Computed properties of Hf2FeZn (P4/mmm)

This crystal was derived from Sc2FeIn (P4/mmm; itself a constructed crystal) by replacing Sc by Hf, then replacing In by Zn.

How was it computed?
VASP relaxed the cell in PBEsol, with PBE PAW potentials (Fe, Zn, Hf_pv), a 450 eV cutoff, Gaussian smearing of 0.1 eV. A copy was also relaxed with the machine-learned potential PET-OMat-S.

Computing times, on virtual CPUs of a shared Intel Xeon server
Method | k-points | One run
PBEsol (VASP) | 13×13×5 | not given
rSCAN (GPAW) | 13×13×5 | 4.6 min on 8 CPUs
PET-OMat-S | n/a | under 1 s on 1 CPU
One run is the wall time to compute the 4-atom cell from scratch, at fixed geometry with those k-points, plus any analysis of its bands, orbitals and charges, which differs between methods.

The anisotropy is the energy with the spins across an axis, as a mean over such directions, less that with them along it. Here that axis is the crystal's main axis of symmetry. It is the spin-orbit part alone, with no dipolar or shape energy, for a perfectly ordered crystal at 0 K, from the magnetic force theorem on a finer k-mesh than the one listed (in the first method, 20×20×10). In tests on 17 metals, PBEsol gave the measured sign for 16, but came within a factor of two for only 10. Bulk Hf2FeZn was computed with parallel spins. At its relaxed geometry under PBEsol, the lower of two antiparallel starts ends within 15 meV per magnetic atom, so the true order is left open.

Where are the atoms?
The crystal is tetragonal (P4/mmm). Its primitive cell in JSON:
{"lattice_angstrom": [[3.1544, 0.0, 0.0], [0.0, 3.1544, 0.0], [0.0, 0.0, 6.4911]], "species": ["Hf", "Hf", "Fe", "Zn"], "fractional": [[0.0, 0.0, 0.2335], [0.0, 0.0, 0.7665], [0.5, 0.5, 0.0], [0.5, 0.5, 0.5]]}

What does the calculation predict?
Property | Method and value
Formation energy (eV/atom) | PBEsol gives −0.281, PET-OMat-S gives −0.256
Spin moment per atom (μB) | PBEsol gives 0.10
Volume per atom (Å³) | PBEsol gives 16.15, PET-OMat-S gives 16.87
Magnetocrystalline anisotropy (positive for an easy axis), in meV/atom | PBEsol gives −0.020

It has no band gap in PBEsol, and the states at the Fermi level are mainly Fe d and Hf d. LDA in the program GPAW has no result, as it didn't converge within the allowed steps. rSCAN in the program VASP has no result, as it relaxes the parent to another structure.

What is known of its stability?
At 0 K, PBEsol finds no imaginary vibration at the zone centre.